Relaxed structures from a DFT study of an ordered monolayer of the carboxylic acid C5H10O2 (R-COOH → RCOO* + ½ H2, R = butyl) on bare Cu(111)

They can include metastable forms, forms that only their symmetry keeps from distorting, and reference structures, such as a clean host or a free molecule. Many lattices were held, and may come from another functional. Learned potentials proposed many of the starting structures, and made any amorphous part.

A slab (10 C, 28 Cu, 18 H and 4 O atoms), relaxed in rev-vdW-DF2 with the first 14 atoms held:
60
Lattice="-6.2938 6.5407 0 -3.7763 -2.1802 0 0 0 36" pbc="T T F"
Cu -3.776 -0.727 1
Cu -1.259 -0.727 1
Cu -5.035 1.453 1
Cu -2.518 1.453 1
Cu -8.811 3.634 1
Cu -6.294 3.634 1
Cu -3.776 3.634 1
Cu -2.518 -1.453 3.055
Cu -6.294 0.727 3.055
Cu -3.776 0.727 3.055
Cu -1.259 0.727 3.055
Cu -7.553 2.907 3.055
Cu -5.035 2.907 3.055
Cu -6.294 5.087 3.055
Cu -5.013 -0.005 5.122
Cu -2.502 -0.029 5.14
Cu -3.774 2.193 5.125
Cu -0.009 0.004 5.186
Cu -6.304 2.19 5.161
Cu -5.031 4.339 5.185
Cu -7.531 4.366 5.171
Cu -2.501 1.463 7.104
Cu -5.019 1.446 7.155
Cu -8.798 3.636 7.162
Cu -3.768 -0.711 7.265
Cu -6.272 3.624 7.298
Cu -3.74 3.591 7.283
Cu -7.537 5.814 7.313
O -3.672 0.008 9.143
O -1.445 -0.393 9.285
O -6.596 3.541 9.251
O -3.617 3.601 9.285
C -2.542 0.034 9.762
C -7.179 2.56 9.822
H -2.386 1.781 10.876
H -8.766 3.226 10.992
C -2.534 0.709 11.114
C -7.748 2.832 11.199
H -3.544 0.63 11.548
H -0.471 0.308 11.615
H -4.609 2.997 11.641
H -7.177 3.66 11.648
C -1.463 0.239 12.096
C -4.071 3.82 12.144
H -1.62 -0.83 12.332
H -6.834 1.26 12.366
H -5.085 -0.059 13.14
H -5.797 4.542 13.216
C -1.49 1.058 13.387
C -4.774 4.194 13.449
H -2.507 1.019 13.818
H -8.037 2.88 13.908
H -3.224 -1.543 14.036
H -5.325 2.161 14.022
C -4.252 -1.58 14.433
C -4.837 3.048 14.459
H -6.964 6.103 14.749
H -3.827 2.747 14.782
H -4.288 -0.944 15.333
H -5.405 3.333 15.359

A slab (10 C, 28 Cu, 18 H and 4 O atoms), relaxed in rev-vdW-DF2 with the first 14 atoms held:
60
Lattice="-6.2938 6.5407 0 -3.7763 -2.1802 0 0 0 36" pbc="T T F"
Cu -3.776 -0.727 1
Cu -1.259 -0.727 1
Cu -5.035 1.453 1
Cu -2.518 1.453 1
Cu -8.811 3.634 1
Cu -6.294 3.634 1
Cu -3.776 3.634 1
Cu -2.518 -1.453 3.055
Cu -6.294 0.727 3.055
Cu -3.776 0.727 3.055
Cu -1.259 0.727 3.055
Cu -7.553 2.907 3.055
Cu -5.035 2.907 3.055
Cu -6.294 5.087 3.055
Cu -2.518 0.011 5.135
Cu -0.011 -0.001 5.13
Cu -5.041 4.343 5.131
Cu -7.539 4.351 5.14
Cu -5.047 0.012 5.213
Cu -3.769 2.148 5.188
Cu -6.278 2.182 5.157
Cu -8.819 3.589 7.144
Cu -3.777 3.639 7.143
Cu -3.776 -0.738 7.164
Cu -1.253 -0.72 7.179
Cu -5.015 1.487 7.332
Cu -6.299 3.65 7.284
Cu -2.486 1.484 7.35
O -2.486 -1.079 8.825
O -5.244 1.649 9.319
O -6.534 3.511 9.272
O -2.414 1.089 9.429
C -2.648 -0.117 9.698
C -6.089 2.453 9.836
H -3.496 -1.598 10.945
C -3.177 -0.55 11.042
H -4.072 0.065 11.243
C -6.658 2.086 11.193
H -3.079 3.18 11.154
H -7.618 2.615 11.311
H -7.532 5.577 11.921
C -2.168 -0.424 12.19
H -4.751 1.937 12.221
H -1.893 0.636 12.335
C -5.743 2.396 12.384
H -5.576 3.487 12.452
H -9.307 4.478 13.305
C -2.737 -1.007 13.484
H -6.532 0.794 13.59
H -3.681 -0.485 13.73
C -6.342 1.879 13.692
H -7.334 2.345 13.841
H -7.135 5.073 14.462
C -1.781 -0.929 14.672
H -4.485 1.642 14.817
H -1.52 0.116 14.911
C -5.469 2.131 14.92
H -5.288 3.208 15.072
H -8.522 5.163 15.574
H -5.944 1.738 15.833

A slab (10 C, 28 Cu, 18 H and 4 O atoms), relaxed in rev-vdW-DF2 with the first 14 atoms held:
60
Lattice="5.035 4.3604 0 -6.2938 2.1802 0 0 0 36" pbc="T T F"
Cu -2.518 1.453 1
Cu 0 1.453 1
Cu -3.776 3.634 1
Cu -1.259 3.634 1
Cu 1.259 3.634 1
Cu 3.776 3.634 1
Cu 0 5.814 1
Cu -1.259 0.727 3.055
Cu -5.035 2.907 3.055
Cu -2.518 2.907 3.055
Cu 0 2.907 3.055
Cu 2.517 2.907 3.055
Cu -1.259 5.087 3.055
Cu 1.259 5.087 3.055
Cu 1.272 2.146 5.118
Cu -1.255 2.178 5.134
Cu -0.004 4.343 5.136
Cu 2.538 4.335 5.121
Cu -3.788 2.17 5.16
Cu -2.508 4.332 5.223
Cu -1.263 6.491 5.184
Cu 1.279 3.597 7.112
Cu -2.505 1.431 7.151
Cu 0.006 1.42 7.161
Cu -3.796 3.615 7.278
Cu -1.234 3.564 7.304
Cu 3.768 3.647 7.326
Cu 0.014 5.764 7.253
O -4.009 3.89 9.228
O 0.413 5.394 9.163
O -0.827 3.497 9.28
O 3.529 3.605 9.32
C -0.101 4.415 9.798
C 2.944 2.606 9.856
C 0.202 4.315 11.276
H -3.295 1.463 11.419
H 0.895 3.467 11.387
C -3.227 4.583 11.354
H -2.576 3.696 11.46
H -4.903 2.074 11.709
H 2.091 2.062 11.738
H -1.721 6.077 11.696
H -0.71 3.99 11.798
C 0.786 5.57 11.913
H 2.961 4.462 11.99
C 3.613 3.591 12.134
C 0.973 5.387 13.42
C 3.786 3.297 13.625
H 1.615 4.515 13.607
H -2.499 2.516 13.687
H -1.841 4.606 13.741
H 0.089 0.644 13.864
H 0.008 5.133 13.881
H -4.137 3.128 13.966
C -3.483 2.256 14.105
H 2.824 2.975 14.061
C 4.331 4.483 14.422
H -1.488 0.859 14.633
H -3.362 2.106 15.191
H 4.754 4.166 15.388

A slab (5 C, 16 Cu, 9 H and 2 O atoms), relaxed in rev-vdW-DF2 with the first 8 atoms held:
32
Lattice="-2.5175 4.3604 0 -3.7763 -2.1802 0 0 0 36" pbc="T T F"
Cu -3.776 -0.727 1
Cu -1.259 -0.727 1
Cu -5.035 1.453 1
Cu -2.518 1.453 1
Cu -2.517 -1.454 3.055
Cu -3.776 0.727 3.055
Cu -1.259 0.727 3.055
Cu -2.517 2.907 3.055
Cu -2.49 0.029 5.136
Cu -6.263 2.186 5.115
Cu -5.034 0.018 5.155
Cu -3.757 2.166 5.177
Cu -3.741 -0.709 7.131
Cu -1.229 -0.707 7.144
Cu -2.476 1.442 7.311
Cu -5.023 1.488 7.264
O -5.328 1.494 9.226
O -2.22 1.507 9.3
C -1.856 2.602 9.85
C -1.726 2.627 11.359
H -5.2 2.576 11.465
H -4.453 0.159 11.569
H -0.562 -0.109 11.811
H -2.362 1.832 11.782
C -5.797 1.808 11.989
C -5.489 1.844 13.488
H -2.653 -0.364 13.602
H -4.43 1.565 13.644
H -4.302 -0.878 14.028
H -2.312 3.254 14.01
C -3.238 -1.149 14.112
H -2.971 -1.126 15.181

A slab (5 C, 16 Cu, 9 H and 2 O atoms), relaxed in rev-vdW-DF2 with the first 8 atoms held:
32
Lattice="5.035 0 0 2.5175 4.3604 0 0 0 36" pbc="T T F"
Cu 2.518 1.453 1
Cu 5.035 1.453 1
Cu 3.776 3.634 1
Cu 6.294 3.634 1
Cu 1.259 0.727 3.055
Cu 3.776 0.727 3.055
Cu 2.518 2.907 3.055
Cu 5.035 2.907 3.055
Cu 3.77 2.196 5.127
Cu 6.29 2.186 5.105
Cu 2.522 4.347 5.139
Cu 5.034 4.351 5.177
Cu 5.003 1.453 7.119
Cu 2.506 1.461 7.159
Cu 6.3 3.641 7.243
Cu 3.792 3.668 7.285
O 1.628 2.614 8.997
O 3.682 3.499 9.329
C 2.676 2.837 9.724
H 2.067 1.295 11.032
H 4.609 1.293 11.02
C 2.661 2.222 11.105
C 4.038 1.949 11.705
H 2.08 2.904 11.757
H 4.611 2.891 11.761
H 3.346 0.372 13.013
H 0.85 0.333 13.097
C 3.932 1.308 13.09
C 5.287 1.012 13.728
H 3.348 1.972 13.755
H 5.872 1.937 13.861
H 5.174 0.542 14.717

A slab (5 C, 16 Cu, 9 H and 2 O atoms), relaxed in rev-vdW-DF2 with the first 8 atoms held:
32
Lattice="5.035 0 0 2.5175 4.3604 0 0 0 36" pbc="T T F"
Cu 2.518 1.453 1
Cu 5.035 1.453 1
Cu 3.776 3.634 1
Cu 6.294 3.634 1
Cu 1.259 0.727 3.055
Cu 3.776 0.727 3.055
Cu 2.518 2.907 3.055
Cu 5.035 2.907 3.055
Cu 5.025 0.005 5.138
Cu 3.784 2.174 5.114
Cu 5.052 4.351 5.129
Cu 6.283 2.187 5.162
Cu 2.527 1.438 7.14
Cu 3.794 3.635 7.122
Cu 5.03 1.462 7.251
Cu 6.314 3.625 7.301
O 4.839 1.422 9.223
O 6.72 3.609 9.272
C 4.62 0.32 9.828
C 4.937 0.277 11.31
H 0.995 0.097 11.37
H 4.982 2.42 11.471
H 6.966 3.757 11.756
C 4.591 1.568 12.053
H 3.49 1.691 12.081
H 1.219 1.508 13.425
C 5.152 1.598 13.474
H 5.115 3.768 13.696
H 4.802 0.712 14.036
C 4.772 2.868 14.233
H 3.678 2.949 14.344
H 5.214 2.889 15.241

A slab (5 C, 20 Cu, 9 H and 2 O atoms), relaxed in rev-vdW-DF2 with the first 10 atoms held:
36
Lattice="-5.035 4.3604 0 -3.7763 -2.1802 0 0 0 36" pbc="T T F"
Cu -3.776 -0.727 1
Cu -1.259 -0.727 1
Cu -7.552 1.453 1
Cu -5.035 1.453 1
Cu -2.518 1.453 1
Cu -2.518 -1.453 3.055
Cu -6.294 0.727 3.055
Cu -3.776 0.727 3.055
Cu -1.259 0.727 3.055
Cu -5.035 2.907 3.055
Cu -2.519 -0.007 5.127
Cu -6.28 2.149 5.147
Cu -5.033 4.338 5.112
Cu -5.06 -0.012 5.19
Cu -3.78 2.136 5.173
Cu -3.759 -0.784 7.157
Cu -7.564 1.447 7.182
Cu -6.284 3.61 7.177
Cu -2.515 1.411 7.293
Cu -5.056 1.453 7.317
O -2.686 0.973 9.231
O -4.908 1.424 9.31
C -3.81 1.047 9.841
H -4.377 -1.456 10.725
H -2.63 -1.197 10.889
C -3.609 -0.949 11.339
C -3.831 0.57 11.273
H -4.799 0.834 11.724
H -3.03 1.083 11.833
H -5.435 3.032 12.237
H -7.474 1.135 12.471
C -3.673 -1.463 12.777
C -4.699 3.572 12.855
H -4.658 -1.211 13.212
H -2.921 -0.933 13.391
H -4.775 3.193 13.886

A slab (5 C, 20 Cu, 9 H and 2 O atoms), relaxed in rev-vdW-DF2 with the first 10 atoms held:
36
Lattice="-5.035 4.3604 0 -3.7763 -2.1802 0 0 0 36" pbc="T T F"
Cu -3.776 -0.727 1
Cu -1.259 -0.727 1
Cu -7.552 1.453 1
Cu -5.035 1.453 1
Cu -2.518 1.453 1
Cu -2.518 -1.453 3.055
Cu -6.294 0.727 3.055
Cu -3.776 0.727 3.055
Cu -1.259 0.727 3.055
Cu -5.035 2.907 3.055
Cu -5.023 -0.032 5.122
Cu -3.777 2.158 5.112
Cu -2.521 -0.054 5.187
Cu -6.297 2.171 5.155
Cu -5.057 4.341 5.178
Cu -2.534 1.448 7.142
Cu -7.541 1.394 7.191
Cu -5.024 1.423 7.182
Cu -3.781 -0.76 7.285
Cu -6.278 3.559 7.337
O -4.396 -0.593 9.184
O -1.333 -0.557 9.326
C -1.206 0.623 9.794
H -3.054 2.584 10.473
H -5.247 0.889 11.078
C -1.823 0.932 11.143
C -6.086 0.196 11.266
H -2.647 0.218 11.301
H -1.067 0.72 11.922
H -7.774 2.234 11.928
C -6.705 0.481 12.634
H -6.249 2.609 12.745
C -7.126 1.942 12.771
H -3.802 1.999 12.786
H -5.981 0.22 13.429
H -7.67 2.131 13.711

A slab (5 C, 20 Cu, 9 H and 2 O atoms), relaxed in rev-vdW-DF2 with the first 10 atoms held:
36
Lattice="-5.035 4.3604 0 -3.7763 -2.1802 0 0 0 36" pbc="T T F"
Cu -3.776 -0.727 1
Cu -1.259 -0.727 1
Cu -7.552 1.453 1
Cu -5.035 1.453 1
Cu -2.518 1.453 1
Cu -2.518 -1.453 3.055
Cu -6.294 0.727 3.055
Cu -3.776 0.727 3.055
Cu -1.259 0.727 3.055
Cu -5.035 2.907 3.055
Cu -3.768 2.143 5.142
Cu -6.297 2.151 5.11
Cu -5.04 4.352 5.136
Cu -5.046 -0.051 5.198
Cu -2.543 -0.015 5.164
Cu -6.282 3.577 7.148
Cu -7.554 1.421 7.18
Cu -5.055 1.446 7.188
Cu -3.781 -0.773 7.29
Cu -2.549 1.443 7.327
O -3.291 -0.877 9.22
O -2.568 1.268 9.321
C -2.782 0.122 9.839
H -5.98 2.691 10.926
H -7.619 2.113 11.238
C -2.388 -0.094 11.286
H -1.662 0.687 11.562
C -6.874 2.864 11.557
H -3.292 0.077 11.902
H -5.142 0.999 12.686
C -6.515 2.653 13.028
H -6.802 0.492 13.057
C -6.024 1.232 13.305
H -5.741 3.383 13.329
H -7.401 2.871 13.655
H -5.745 1.092 14.361
